Relaxed surfaces of ScZnAsS (R3m)

Miller indices refer to the conventional cell with roughly a = 3.9 Å, c = 18.6 Å. A slab's termination, or an adsorbate's site, needn't be the most stable one. Unless it was free, the lattice is the bulk crystal's, which may come from another functional.

A (10-11) slab (5 As, 5 S, 5 Sc and 5 Zn atoms), relaxed in r2SCAN+rVV10 with the first 7 atoms held:
20
Lattice="3.8496 0 0 -1.9248 6.5038 0 0 0 29.7145" pbc="T T F"
As 0 2.415 12.41
S 0 6.14 14.02
Zn 0 3.888 14.41
Sc 0 1.101 14.894
As 1.925 2.985 15.695
S 0 0.206 17.305
Zn 1.925 4.458 17.695
S 0 5.175 7.397
Zn 0 3.132 8.296
Sc 1.925 6.409 8.469
As 1.925 1.868 9.01
S 1.925 5.567 10.788
Zn 1.925 3.302 11.141
Sc 1.925 0.548 11.696
Sc 1.925 1.658 18.234
As 0 3.565 18.953
S 1.925 0.779 20.609
Zn 0 5.065 21.117
Sc 0 2.347 21.376
As 1.925 4.038 22.275

A (11-20) slab (7 As, 7 S, 7 Sc and 7 Zn atoms), relaxed in r2SCAN+rVV10:
28
Lattice="6.6678 0 0 2.2226 6.4082 0 0 0 26.4489" pbc="T T F"
As 2.18 1.504 7.223
S 6.816 5.14 7.38
Sc 0.028 0.025 7.811
Zn 7.104 2.979 7.931
Zn 3.12 2.702 9.191
Sc 5.553 6.302 9.231
As 5.474 1.751 9.37
S 3.339 4.996 9.481
As 2.17 1.662 11.269
Zn 6.639 2.816 11.319
S 6.622 5.103 11.29
Sc 8.856 6.377 11.369
As 5.499 1.696 13.224
Zn 3.229 2.759 13.224
S 3.296 5.047 13.224
Sc 5.503 6.368 13.224
Zn 6.639 2.816 15.13
Sc 8.856 6.377 15.08
As 2.17 1.662 15.18
S 6.622 5.103 15.158
S 3.339 4.996 16.968
As 5.474 1.751 17.079
Sc 5.553 6.302 17.218
Zn 3.12 2.702 17.258
Zn 7.104 2.979 18.518
Sc 0.028 0.025 18.638
S 6.816 5.14 19.069
As 2.18 1.504 19.226

A (10-14) slab (12 As, 12 S, 12 Sc and 12 Zn atoms), relaxed in r2SCAN+rVV10 with the first 22 atoms held:
48
Lattice="7.6993 0 0 0 7.799 0 0 0 31.336" pbc="T T F"
As 0 3.914 11.735
As 3.85 3.914 11.735
Sc 1.925 1.869 11.801
Sc 5.774 1.869 11.801
Zn 0 6.093 12.929
Zn 3.85 6.093 12.929
S 1.925 2.072 14.365
S 5.774 2.072 14.365
Sc 0 3.769 14.541
Sc 3.85 3.769 14.541
As 1.925 5.815 14.474
As 5.774 5.815 14.474
Zn 1.925 0.194 15.668
Zn 5.774 0.194 15.668
S 0 3.972 17.104
S 3.85 3.972 17.104
As 0 7.715 17.213
As 3.85 7.715 17.213
Sc 1.925 5.669 17.28
Sc 5.774 5.669 17.28
Zn 0 2.094 18.407
Zn 3.85 2.094 18.407
S 1.928 6.158 8.828
S 5.771 6.158 8.828
As 2.076 1.915 8.964
As 5.624 1.915 8.964
Sc 0 7.712 9.235
Sc 3.85 7.709 9.262
Zn 0 2.835 9.372
Zn 2.11 4.263 10.054
Zn 5.589 4.263 10.054
S 0 0.178 11.722
S 3.85 0.188 11.737
As 1.931 1.822 19.921
As 5.768 1.822 19.921
S 1.897 5.859 19.859
S 5.803 5.859 19.859
Sc 0 7.594 20.004
Sc 3.85 7.536 20.055
Zn 1.997 4.02 21.23
Zn 5.702 4.02 21.23
Sc 2.13 1.663 22.573
Sc 5.57 1.663 22.573
S 3.85 7.682 22.577
S 0 0.094 22.668
As 0 3.498 22.842
As 3.85 3.691 22.838
Zn 0 5.744 22.99

A (1 0 -1 10) slab (7 As, 7 S, 7 Sc and 7 Zn atoms), relaxed in r2SCAN+rVV10 with the first 9 atoms held:
28
Lattice="3.8496 0 0 0 12.8282 0 0 0 26.3924" pbc="T T F"
Sc 1.925 11.197 11.715
S 0 9.587 12.281
As 1.925 3.078 12.446
Zn 1.925 5.557 12.596
Sc 0 1.257 13.38
S 1.925 12.475 13.946
As 0 5.966 14.112
Zn 0 8.445 14.261
Sc 1.925 4.145 15.046
As 0 7.056 7.502
Zn 0 9.391 7.577
Sc 1.925 5.457 8.541
S 0 3.83 8.87
As 1.925 10.178 8.895
Zn 1.925 12.531 9.365
Sc 0 8.241 10.038
As 0 0.256 10.731
S 1.925 6.762 10.698
Zn 0 2.812 10.877
S 0 2.522 15.628
As 1.925 8.799 15.706
Zn 1.925 11.254 15.958
Sc 0 6.845 16.754
Zn 0 0.866 17.009
S 1.925 5.32 17.234
As 0 11.561 17.664
Sc 1.925 9.578 18.214
S 0 8.215 18.919
